Relaxed structures: amorphous SiO2/HfO2 with an oxide layer of 75% Tb and 25% Th

Each slab has the added oxide between SiO2 below and HfO2 above. Learned potentials melted, quenched and relaxed it. DFT then relaxed only its middle, for up to 12 steps.

A slab (Hf24O109Si24Tb6Th2), relaxed in r2SCAN:
165
Lattice="10.5 0 0 0 10.5 0 0 0 29" pbc="T T F"
O 6.755 5.609 5.186
O 3.919 6.022 5.177
O 9.316 6.219 5.194
O 10.026 8.776 5.193
O 8.464 3.611 5.361
O 1.366 6.71 5.359
O 8.96 0.891 5.575
Si 8.218 5.173 5.76
Si 10.4 7.28 5.761
O 2.693 2.35 5.873
O 5.055 3.831 5.928
Si 5.292 5.45 5.86
O 0.951 0.298 6.041
Si 9.948 10.167 6.043
Si 2.692 6.386 6.211
Si 8.991 2.382 6.28
Si 4.161 2.634 6.545
O 4.995 1.237 6.568
Si 1.38 1.749 6.639
O 0.071 2.704 6.552
O 3.12 7.67 7.105
O 5.401 6.365 7.227
O 5.299 9.043 7.179
O 2.547 5.173 7.304
O 8.339 5.241 7.379
O 10.437 7.407 7.392
O 9.418 9.768 7.542
O 8.08 2.36 7.634
Si 5.199 0.071 7.694
Si 4.609 7.704 7.762
O 3.86 3.095 8.067
O 1.715 1.569 8.202
O 6.625 0.3 8.402
Si 9.597 8.398 8.391
Si 3.162 4.442 8.632
O 3.906 0.121 8.672
O 8.208 7.57 8.661
Si 8.342 5.941 8.82
Si 7.536 1.532 8.915
Si 2.651 0.902 9.422
O 4.851 7.598 9.355
O 6.909 5.598 9.536
O 4.401 5.089 9.563
O 6.649 2.546 9.743
O 1.968 4.366 9.693
O 8.668 0.868 9.85
O 9.613 5.701 9.773
O 10.337 8.245 9.836
Si 5.529 6.288 10.053
O 3.288 1.993 10.406
O 1.812 10.4 10.401
Tb 4.981 3.134 10.724
Si 10.158 6.904 10.792
Si 1.772 4.737 11.245
Si 8.595 0.466 11.429
O 1.027 6.169 11.399
O 5.739 6.571 11.613
O 7.784 9.558 11.653
Si 1.068 10.136 11.843
O 10.14 0.392 11.88
O 0.929 3.563 11.963
O 3.263 4.818 12.012
O 9.121 6.984 12.04
O 0.857 8.612 12.219
O 7.881 1.6 12.323
O 4.954 3.021 12.95
Th 7.13 7.956 12.955
O 1.859 0.348 13.146
Si 3.854 4.149 13.394
Si 0.844 3.5 13.582
Tb 0.248 7.238 13.759
Tb 6.659 1.82 13.988
O 2.474 3.448 14.001
O 0.002 4.774 14.066
O 2.372 7.235 14.147
O 6.186 10.036 14.115
O 0.262 2.151 14.259
O 8.824 8.489 14.341
Si 1.179 0.799 14.546
O 4.498 4.769 14.732
O 5.006 7.685 14.968
O 7.477 6.183 15.067
O 0.225 10.164 15.243
Si 3.383 7.585 15.285
O 7.22 3.407 15.555
O 5.211 1.446 15.745
O 2.213 1.104 15.763
Tb 9.059 4.833 15.776
Hf 5.239 9.851 15.803
O 3.231 9.108 15.939
Hf 8.812 9.676 15.887
Tb 3.534 2.884 15.998
O 0.084 6.532 16.125
O 7.93 0.978 16.159
Th 5.847 5.913 16.416
O 3.218 6.41 16.465
O 1.704 3.921 16.571
O 6.937 8.974 16.574
Hf 6.775 2.339 17.168
Hf 1.458 5.875 17.316
Tb 1.41 9.765 17.28
O 4.982 3.917 17.499
O 9.766 8.895 17.463
O 10.146 4.329 17.778
O 7.556 4.765 17.813
O 5.646 0.47 17.947
O 0.23 1.114 17.925
O 4.877 7.949 17.864
Hf 1.145 2.906 18.205
O 3.037 2.177 18.378
O 1.8 7.565 18.48
Hf 6.537 8.957 18.562
O 8.035 2.363 18.809
O 7.631 7.347 18.842
O 2.161 4.649 19.008
O 2.875 9.912 18.953
Hf 4.063 4.274 19.347
Hf 8.868 4.383 19.264
Hf 9.423 8.024 19.322
Hf 4.232 0.83 19.352
Hf 9.371 0.887 19.418
Hf 3.57 7.983 19.357
O 8.052 9.905 19.403
O 4.679 6.116 19.785
O 10.003 6.122 19.784
O 10.367 2.772 19.907
O 0.023 9.684 19.945
O 5.113 2.628 19.951
O 5.124 9.482 19.985
O 3.856 0.894 21.536
O 9.106 0.899 21.533
O 3.86 4.395 21.536
O 9.11 4.401 21.535
O 3.862 7.9 21.539
O 9.113 7.893 21.536
O 1.131 0.894 21.729
O 6.381 0.896 21.732
O 1.135 4.395 21.731
O 6.385 4.396 21.73
O 1.14 7.894 21.73
O 6.387 7.893 21.732
Hf 0.017 2.645 22.017
Hf 5.267 2.646 22.02
Hf 0.019 6.146 22.02
Hf 5.271 6.145 22.02
Hf 0.02 9.643 22.016
Hf 5.268 9.644 22.021
Hf 2.602 0.893 23.118
Hf 7.852 0.895 23.117
Hf 2.602 4.392 23.12
Hf 7.854 4.395 23.119
Hf 2.606 7.894 23.121
Hf 7.856 7.894 23.12
O 1.453 2.642 23.546
O 3.894 2.644 23.488
O 6.704 2.647 23.547
O 9.144 2.647 23.486
O 1.456 6.145 23.549
O 3.897 6.142 23.489
O 6.707 6.144 23.549
O 9.148 6.145 23.491
O 1.455 9.643 23.545
O 3.897 9.646 23.494
O 6.706 9.643 23.546
O 9.146 9.647 23.484

A slab (Hf24O109Si24Tb6Th2), relaxed in r2SCAN:
165
Lattice="10.5 0 0 0 10.5 0 0 0 29" pbc="T T F"
O 10.09 9.16 5.027
O 9.346 1.275 5.111
O 10.116 6.56 5.097
O 9.196 4.045 5.243
O 2.081 8.043 5.337
Si 0.441 7.893 5.609
O 7.469 5.895 5.777
Si 9.2 10.285 5.803
Si 9.087 5.543 5.888
O 4.703 9.292 5.927
O 7.614 9.796 5.899
Si 9.341 2.633 6.032
O 5.853 1.203 6.093
O 4.55 5.86 6.084
Si 3.198 8.731 6.409
Si 6.062 10.117 6.439
O 5.995 3.833 6.554
Si 6.083 5.442 6.551
O 0.166 2.857 6.934
Si 6.465 2.39 7.037
O 8.076 2.392 7.012
O 2.293 9.936 7.003
O 10.027 10.475 7.208
Si 3.392 6.002 7.285
O 0.282 7.858 7.25
O 1.754 5.787 7.351
O 9.614 5.577 7.465
O 3.493 7.612 7.562
Si 1.002 10.329 7.903
O 6.267 6.156 7.994
Si 0.398 6.431 8.06
O 6.15 9.936 8.055
O 3.85 4.76 8.255
O 1.461 1.271 8.484
Si 0.568 2.601 8.476
O 6.029 2.026 8.554
O 1.539 3.744 9.095
Si 6.385 0.581 9.203
O 0.9 9.471 9.266
O 9.781 2.49 9.498
Si 3.086 3.995 9.504
Si 6.116 6.397 9.543
O 0.537 6.53 9.665
O 7.895 0.658 9.764
O 7.502 7.103 9.825
O 3.739 2.611 10.021
O 4.771 7.217 10.06
O 5.313 0.431 10.389
O 9.097 8.883 10.383
Si 9.019 1.521 10.569
O 5.813 5.144 10.554
Si 0.054 9.52 10.624
O 3.185 5.044 10.748
Si 4.429 1.607 11.096
Si 4.466 5.994 11.126
Si 8.283 7.69 11.06
O 10.197 0.515 11.157
Si 0.401 6.832 11.278
O 0.799 8.408 11.586
O 9.34 6.627 11.669
O 8.248 2.276 11.799
O 5.519 2.54 11.991
O 3.5 0.897 12.164
O 7.274 8.114 12.23
O 1.193 5.868 12.277
O 4.506 6.224 12.677
Si 6.963 2.22 12.83
O 6.783 0.779 13.523
O 0.275 3.67 13.577
Tb 4.566 4.225 13.58
Si 1.009 5.099 13.692
Si 7.502 8.231 13.816
Tb 4.641 0.339 13.923
O 6.862 3.394 13.958
O 8.743 9.156 14.249
O 2.466 4.948 14.428
O 6.048 8.697 14.467
O 7.676 6.792 14.627
O 4.04 2.384 14.711
O 0.195 6.01 14.805
O 1.343 1.233 15.183
Hf 10.405 2.641 15.249
O 5.274 5.153 15.405
Tb 0.197 9.688 15.375
O 9.264 1.081 15.584
O 3.531 10.352 15.703
O 1.803 8.089 15.801
Hf 5.855 7.035 15.902
Tb 7.452 10.379 15.883
Hf 9.107 6.232 16.06
O 6.04 1.425 16.219
O 9.109 4.057 16.173
Hf 2.917 1.939 16.276
Th 6.488 3.464 16.376
Th 2.159 5.974 16.559
O 9.584 8.14 16.665
O 1.13 3.304 16.79
O 4.067 7.238 16.833
O 6.671 8.509 16.925
O 7.265 5.882 17.149
Hf 2.925 9.185 17.198
O 3.939 3.551 17.347
O 10.492 5.869 17.611
O 0.855 9.893 17.641
O 2.886 0.737 17.946
O 7.911 10.468 18.1
Hf 9.911 3.869 18.23
O 7.89 3.548 18.358
O 1.928 7.598 18.465
Hf 10.427 8.227 18.534
O 4.536 9.2 18.514
Hf 6.932 8.796 18.826
O 5.536 2.021 19.08
O 10.157 2.077 19.073
O 8.557 7.545 19.138
Hf 1.103 0.694 19.427
Hf 4.131 3.57 19.358
Hf 7.541 5.67 19.406
Hf 4.306 0.488 19.547
Tb 7.722 1.546 19.516
O 6.015 7.097 19.5
O 2.989 5.149 19.707
Tb 3.837 7.252 19.796
O 2.84 2.135 19.905
O 9.418 4.833 19.927
O 10.111 9.784 19.895
O 5.972 4.534 20.022
O 2.583 9.86 20.109
O 6.183 10.179 20.128
O 0.858 0.775 21.666
O 4.37 0.77 21.67
O 7.87 0.774 21.668
O 0.853 6.023 21.663
O 4.369 6.02 21.665
O 7.858 6.025 21.666
O 0.859 3.499 21.857
O 4.362 3.494 21.854
O 7.859 3.498 21.858
O 0.864 8.749 21.852
O 4.367 8.747 21.858
O 7.865 8.748 21.863
Hf 2.61 4.613 22.144
Hf 6.111 4.617 22.149
Hf 9.608 4.617 22.147
Hf 2.615 9.866 22.149
Hf 9.615 9.87 22.15
Hf 6.118 9.865 22.152
Hf 0.859 2.033 23.248
Hf 4.363 2.032 23.249
Hf 7.862 2.032 23.249
Hf 0.861 7.283 23.243
Hf 4.364 7.279 23.246
Hf 7.864 7.28 23.25
O 2.612 0.741 23.617
O 6.119 0.742 23.621
O 9.615 0.741 23.623
O 2.611 5.99 23.608
O 6.113 5.99 23.622
O 9.608 5.991 23.618
O 2.611 3.181 23.674
O 6.108 3.183 23.678
O 9.61 3.184 23.676
O 2.612 8.43 23.674
O 6.112 8.432 23.68
O 9.617 8.433 23.676

A slab (Hf24O109Si24Tb6Th2), relaxed in r2SCAN:
165
Lattice="10.5 0 0 0 10.5 0 0 0 29" pbc="T T F"
O 8.869 8.301 5.192
O 10.175 5.834 5.313
O 0.759 0.532 5.449
O 6.502 7.397 5.439
O 6.655 10.052 5.442
O 0.396 3.266 5.495
O 6.299 2.237 5.578
O 8.28 4 5.593
O 0.887 8.255 5.754
Si 7.415 8.677 5.836
Si 10.03 7.358 5.88
Si 9.808 4.388 5.987
O 5.803 4.938 5.991
Si 6.811 3.659 6.185
Si 0.844 1.93 6.3
Si 6.358 0.833 6.423
Si 0.954 9.727 6.435
Si 6.037 6.415 6.634
O 2.39 1.992 6.863
O 4.859 0.7 7.139
O 2.43 9.941 7.103
O 7.738 0.859 7.322
O 4.779 7.23 7.276
O 9.678 7.114 7.443
O 10.222 1.77 7.499
O 7.6 8.695 7.478
O 10.159 9.803 7.457
Si 3.263 0.778 7.573
O 9.866 4.404 7.602
O 6.827 3.411 7.781
O 7.197 6.24 7.793
Si 9.21 0.554 7.969
Si 8.287 7.394 8.211
O 2.878 5.903 8.343
O 4.265 3.652 8.6
Si 3.914 7.117 8.619
Si 5.764 3.872 8.886
O 3.403 8.565 9.058
O 3.204 0.736 9.203
Si 9.928 4.164 9.176
O 1.053 4.225 9.374
O 9.246 0.379 9.547
Si 1.895 5.636 9.681
O 8.726 7.783 9.696
O 9.278 2.868 9.84
O 4.878 6.63 9.885
O 9.216 5.347 9.996
O 0.809 6.807 10.081
Si 3.354 9.789 10.11
O 6.344 4.54 10.186
Si 9.84 1.516 10.549
Tb 2.792 2.983 10.496
Si 9.728 6.793 10.525
O 0.914 1.661 10.838
O 2.798 5.114 10.857
O 4.794 10.005 10.869
Si 5.657 5.813 11.082
O 2.181 9.649 11.14
O 4.503 2.044 11.648
O 6.832 6.807 11.592
O 9.095 1.099 11.9
Si 5.006 0.556 12.094
O 9.408 7.059 12.084
O 5.006 5.103 12.37
O 6.555 0.543 12.576
Tb 1.782 0.504 12.759
O 2.265 3.216 12.843
Si 7.918 6.898 12.822
Si 7.946 1.283 12.995
O 10.084 4.112 12.979
O 7.607 2.883 13.074
O 4.029 0.226 13.371
O 7.844 5.423 13.516
Si 0.886 3.42 13.711
Si 8.607 4.032 13.709
Th 4.49 3.453 13.848
O 0.43 1.879 13.889
O 7.608 8.035 13.882
O 8.537 0.665 14.348
O 1.08 9.914 14.431
O 3.491 4.936 15.092
O 1.032 4 15.215
O 9.96 6.276 15.228
O 8.802 3.527 15.255
Tb 0.79 7.996 15.337
Tb 7.493 9.578 15.438
O 6.006 4.081 15.463
O 3.292 2.166 15.62
Tb 4.162 0.038 15.662
O 6.091 1.129 15.656
Th 10.424 1.036 15.908
Tb 5.16 6.046 16.029
O 5.621 8.599 16.23
O 9.664 9.137 16.313
O 2.646 8.655 16.39
Hf 9.885 4.915 16.52
Hf 7.02 2.731 16.644
Hf 2.546 3.701 16.782
O 8.57 1.538 17.159
O 0.79 2.634 17.385
O 7.999 4.455 17.535
O 1.211 5.237 17.481
O 4.033 4.903 17.586
O 7.617 9.787 17.731
O 1.018 0.073 17.821
O 9.513 6.573 17.912
O 4.325 10.32 17.881
O 6 6.598 17.988
Hf 9.327 8.616 18.295
Hf 5.944 8.699 18.284
Hf 2.512 9.119 18.312
O 6.253 2.098 18.499
O 3.011 2.435 18.697
O 0.9 8 18.856
O 4.004 7.855 18.965
Hf 7.824 5.774 19.116
Hf 8.072 0.977 19.185
Hf 1.075 1.545 19.186
O 7.695 7.807 19.195
Hf 4.516 1.211 19.321
Hf 4.425 5.875 19.286
Hf 0.775 6.028 19.285
O 9.682 2.057 19.513
O 9.443 9.994 19.74
O 2.664 0.036 19.832
O 2.565 5.214 19.838
O 6.096 10.256 19.808
O 6.113 4.913 19.865
O 9.638 5.037 19.863
O 0.878 0.996 21.449
O 4.381 0.992 21.449
O 7.886 0.995 21.453
O 0.881 6.247 21.461
O 4.383 6.242 21.458
O 7.889 6.244 21.457
O 4.381 3.715 21.647
O 0.885 8.967 21.649
O 4.386 8.965 21.643
O 7.889 8.967 21.647
O 0.885 3.72 21.657
O 7.886 3.718 21.652
Hf 2.634 4.834 21.945
Hf 6.134 4.833 21.938
Hf 9.635 4.836 21.946
Hf 2.636 10.082 21.929
Hf 6.137 10.082 21.932
Hf 9.637 10.086 21.935
Hf 0.883 2.244 23.039
Hf 4.382 2.244 23.034
Hf 7.884 2.247 23.039
Hf 0.886 7.5 23.044
Hf 4.387 7.498 23.039
Hf 7.888 7.498 23.04
O 2.631 0.951 23.4
O 6.133 0.951 23.405
O 9.633 0.954 23.41
O 2.636 6.205 23.415
O 6.139 6.203 23.41
O 9.635 6.206 23.419
O 2.635 3.393 23.472
O 6.13 3.393 23.462
O 9.633 3.395 23.471
O 2.639 8.648 23.462
O 6.137 8.645 23.461
O 9.637 8.65 23.467

A slab (Hf24O109Si24Tb6Th2), relaxed in r2SCAN:
165
Lattice="10.5 0 0 0 10.5 0 0 0 29" pbc="T T F"
O 4.819 0.511 5.12
O 2.461 5.691 5.284
O 5.513 8.206 5.272
O 2.208 0.648 5.448
O 7.657 6.452 5.425
O 1.726 8.403 5.387
O 7.354 10.024 5.388
O 10.147 10.12 5.36
O 3.628 3.132 5.474
O 5.112 5.533 5.461
O 10.402 6.494 5.654
Si 5.764 9.775 5.715
Si 3.611 1.467 5.797
Si 3.704 4.766 5.887
Si 6.106 6.777 5.864
Si 1.471 6.856 5.922
Si 1.202 9.896 5.867
Si 8.765 9.824 6.205
Si 8.962 6.721 6.396
O 8.879 8.307 6.801
O 5.441 9.821 7.322
O 8.666 0.412 7.394
O 3.866 1.414 7.397
O 8.414 3.063 7.542
O 3.632 4.993 7.507
O 1.766 6.825 7.531
O 6.324 6.992 7.469
O 1.096 9.805 7.471
O 8.94 5.704 7.676
Si 5.03 0.634 8.214
Si 7.987 1.631 8.191
O 6.371 1.542 8.264
Si 3.048 6.274 8.352
Si 8.961 4.293 8.472
O 4.09 7.516 8.55
O 0.04 3.918 8.833
O 1.014 1.37 8.932
Si 5.617 7.197 8.904
Si 0.92 10.25 8.981
O 10.019 9.69 9.53
Si 1.012 2.83 9.637
O 5.627 5.767 9.613
O 4.855 0.118 9.732
O 8.691 1.874 9.694
O 7.871 4.422 9.706
O 2.339 5.793 9.714
O 2.559 3.238 9.885
O 2.078 9.538 9.874
O 6.024 8.249 10.033
O 7.517 10.213 10.123
O 5.264 3.41 10.418
Si 6.393 4.608 10.394
Si 6.024 9.785 10.534
Si 8.941 9.697 10.732
Si 3.739 3.35 11.047
O 0.359 2.514 11.132
Si 9.294 1.941 11.203
Si 2.455 5.97 11.305
Si 2.315 8.893 11.337
O 3.062 7.466 11.434
O 8.787 8.269 11.418
O 9.408 0.413 11.751
O 3.478 4.815 11.844
O 6.646 5.053 11.935
O 3.533 2.2 12.096
O 3.329 9.889 12.1
O 5.861 10.029 12.125
O 1.089 5.863 12.173
O 0.992 8.969 12.228
O 8.608 2.878 12.288
Tb 10.094 7.478 12.821
Si 4.609 9.714 13.136
Tb 2.051 1.021 13.187
Hf 7.603 4.201 13.38
O 4.823 8.294 13.785
O 9.415 5.442 13.887
O 4.102 0.385 14.159
O 6.38 2.929 14.181
Tb 1.187 4.657 14.252
O 8.931 9.424 14.45
O 2.293 2.786 14.513
Tb 4.801 6.32 14.698
O 7.008 5.572 14.827
O 2.547 6.165 14.85
O 1.036 10.424 14.876
Th 4.564 2.365 15.299
Si 10.323 9.53 15.325
O 0.156 7.902 15.477
Th 8.718 6.265 15.932
Hf 7.616 9.875 16.016
O 4.796 4.417 16.096
O 7.082 8.002 16.097
O 6.07 0.543 16.246
O 10.491 4.804 16.298
O 4.409 7.462 16.496
Tb 2.195 7.448 16.578
O 9.664 10.157 16.741
O 4.479 2.184 17.781
O 7.312 5.964 17.83
O 1.81 2.341 17.9
O 1.956 5.715 17.924
Hf 5.834 7.718 17.854
O 1.843 9.571 17.859
O 9.83 2.383 18.012
O 7.263 9.581 18.029
O 7.061 2.361 18.102
Hf 0.625 4.045 18.078
Tb 5.692 4.225 18.123
Hf 0.536 0.689 18.157
Hf 5.768 0.69 18.419
O 4.726 9.262 18.504
O 4.792 6.323 18.829
O 9.425 7.635 19.129
O 9.582 4.527 19.261
O 9.604 0.404 19.526
Hf 3.154 2.378 19.485
Hf 8.401 2.458 19.493
Hf 3.006 9.533 19.532
Hf 3.06 5.767 19.606
Hf 8.296 6.008 19.626
Hf 8.434 9.28 19.646
O 4.217 4.031 19.713
O 4.279 0.743 19.862
O 1.714 0.674 19.958
O 1.703 4.085 19.981
O 7.161 4.182 20.047
O 2.28 7.677 19.999
O 6.977 7.706 20.029
O 7.078 0.696 20.06
O 2.967 2.411 21.68
O 8.219 2.412 21.698
O 2.962 5.91 21.679
O 8.215 5.915 21.697
O 2.968 9.425 21.681
O 8.223 9.421 21.698
O 0.437 2.412 21.884
O 5.693 2.414 21.89
O 0.434 5.911 21.88
O 5.689 5.916 21.884
O 0.44 9.413 21.885
O 5.694 9.417 21.889
Hf 1.554 0.664 22.166
Hf 6.809 0.665 22.183
Hf 1.551 4.162 22.163
Hf 6.805 4.164 22.18
Hf 1.549 7.662 22.162
Hf 6.804 7.665 22.18
Hf 4.214 2.413 23.27
Hf 9.471 2.409 23.28
Hf 4.213 5.913 23.268
Hf 9.469 5.91 23.279
Hf 4.217 9.417 23.268
Hf 9.473 9.412 23.281
O 2.923 0.668 23.641
O 2.92 4.165 23.637
O 2.92 7.666 23.631
O 0.121 0.661 23.701
O 5.363 0.664 23.703
O 8.178 0.664 23.659
O 0.116 4.161 23.698
O 5.359 4.166 23.698
O 8.173 4.163 23.654
O 0.116 7.658 23.696
O 5.359 7.664 23.699
O 8.174 7.664 23.654

A slab (Hf24O109Si24Tb6Th2), relaxed in r2SCAN:
165
Lattice="10.5 0 0 0 10.5 0 0 0 30" pbc="T T F"
O 3.032 5.545 5.493
O 1.016 7.548 5.527
O 3.666 2.724 5.57
O 10.329 9.98 5.718
O 8.821 7.913 5.794
O 6.169 8.656 5.918
O 4.324 0.111 5.954
O 1.853 0.997 6.101
O 9.912 2.078 6.214
O 6.963 6.157 6.158
Si 2.386 6.914 6.175
O 3.54 8.05 6.155
Si 10.304 8.427 6.196
Si 3.625 4.202 6.259
Si 3.38 1.358 6.421
Si 0.332 0.782 6.537
Si 7.364 7.682 6.461
Si 4.714 9.126 6.499
O 7.902 3.769 6.646
O 5.187 4.408 6.627
O 10.488 4.592 6.938
Si 6.7 4.818 7.004
Si 9.413 3.357 7.082
O 2.556 3.998 7.483
O 1.871 6.428 7.658
O 10.494 8.426 7.826
Si 1.29 4.928 7.894
O 3.558 1.579 8.028
O 0.295 0.471 8.14
O 7.48 7.823 8.061
O 4.841 9.188 8.1
O 9.469 2.91 8.642
O 6.757 5.049 8.615
Si 10.331 9.633 8.916
O 4.723 3.605 9.242
Si 3.894 2.224 9.403
O 1.196 4.635 9.475
Si 7.625 8.414 9.571
O 8.849 9.507 9.556
Si 4.907 9.832 9.6
Si 5.519 5.035 9.662
O 4.989 1.026 9.899
O 4.48 6.137 10.025
O 0.957 9.28 10.006
O 6.332 9.276 10.12
Si 9.307 3.198 10.246
O 2.659 2.476 10.361
O 8.988 4.791 10.408
O 3.61 9.488 10.518
O 7.818 7.158 10.553
Si 1.581 3.688 10.773
O 8.158 2.278 10.86
O 0.196 2.888 11.033
O 6.463 4.843 11.037
Si 2.107 8.935 11.052
Si 7.949 5.687 11.259
Tb 6.171 2.486 11.412
O 2.339 7.505 11.665
O 2.202 4.473 12.008
O 1.798 9.969 12.325
Th 3.95 5.989 12.465
O 5.054 1.193 12.847
O 8.294 5.784 12.791
O 5.208 3.702 13.019
O 4.946 7.799 12.994
Tb 4.127 9.692 13.188
O 10.254 8.475 13.539
Si 0.881 9.564 13.679
Si 4.971 2.42 14
Tb 9.614 6.523 14.338
O 0.487 0.44 14.45
O 2.162 8.92 14.517
O 3.409 5.65 14.675
O 3.578 2.556 14.838
O 6.102 2.026 15.071
Hf 2.175 4.122 15.292
O 0.507 5.185 15.273
O 4.225 10.132 15.316
Si 2.853 9.532 15.865
Si 0.647 0.999 16.012
O 0.94 2.571 16.045
O 8.796 3.373 16.305
O 8.863 6.635 16.381
O 2.07 0.297 16.516
O 6.17 6.837 16.545
Tb 7.776 1.49 16.566
Tb 4.071 6.515 16.77
O 9.886 0.411 16.864
Tb 4.598 1.595 16.852
O 2.861 8.402 16.975
O 6.161 0.018 17.089
O 2.797 4.553 17.056
Si 7.568 6.947 17.289
O 6.348 2.823 17.578
Th 9.89 4.451 17.62
O 7.791 8.289 18.231
O 7.673 5.776 18.505
O 4.183 2.989 18.748
O 1.115 5.763 18.728
O 4.557 8.266 18.727
O 0.829 8.424 18.714
O 4.235 0.323 18.761
O 8.002 0.383 18.828
O 4.552 5.557 18.798
O 1.086 0.344 18.93
Hf 6.126 9.654 18.865
Hf 9.825 9.837 18.941
O 0.859 3.161 19.008
Hf 6.225 4.134 19.029
Hf 2.661 9.378 19.008
Hf 2.611 4.319 19.197
O 8.328 3.308 19.31
Hf 4.361 1.697 20.334
Hf 7.829 1.717 20.34
Hf 0.831 7.006 20.255
Hf 4.578 6.968 20.325
Hf 7.968 6.967 20.342
Hf 1.117 1.704 20.367
O 9.496 8.352 20.351
O 2.703 8.077 20.475
O 6.324 8.147 20.474
O 6.084 2.864 20.551
O 6.133 0.366 20.652
O 9.725 0.706 20.691
O 2.723 2.902 20.744
O 2.715 0.329 20.798
O 2.732 5.616 20.782
O 6.261 5.603 20.78
O 9.673 5.78 20.768
O 0.946 1.558 22.445
O 4.453 1.56 22.44
O 7.956 1.554 22.449
O 0.942 6.806 22.445
O 4.452 6.805 22.441
O 7.948 6.804 22.445
O 0.946 4.281 22.634
O 4.449 4.284 22.634
O 7.947 4.277 22.634
O 0.951 9.533 22.636
O 4.455 9.535 22.625
O 7.957 9.53 22.636
Hf 2.704 0.153 22.923
Hf 6.207 0.153 22.923
Hf 9.703 0.153 22.934
Hf 2.697 5.401 22.927
Hf 6.201 5.402 22.928
Hf 9.696 5.4 22.927
Hf 0.949 2.817 24.026
Hf 4.451 2.818 24.023
Hf 7.949 2.816 24.029
Hf 0.947 8.067 24.025
Hf 4.45 8.07 24.018
Hf 7.95 8.065 24.027
O 2.705 1.529 24.39
O 6.201 1.529 24.392
O 9.704 1.528 24.406
O 2.698 6.781 24.391
O 6.201 6.779 24.397
O 9.698 6.776 24.397
O 2.704 9.22 24.448
O 6.198 9.221 24.448
O 2.698 3.969 24.454
O 6.198 3.97 24.458
O 9.697 3.968 24.454
O 9.7 9.218 24.461
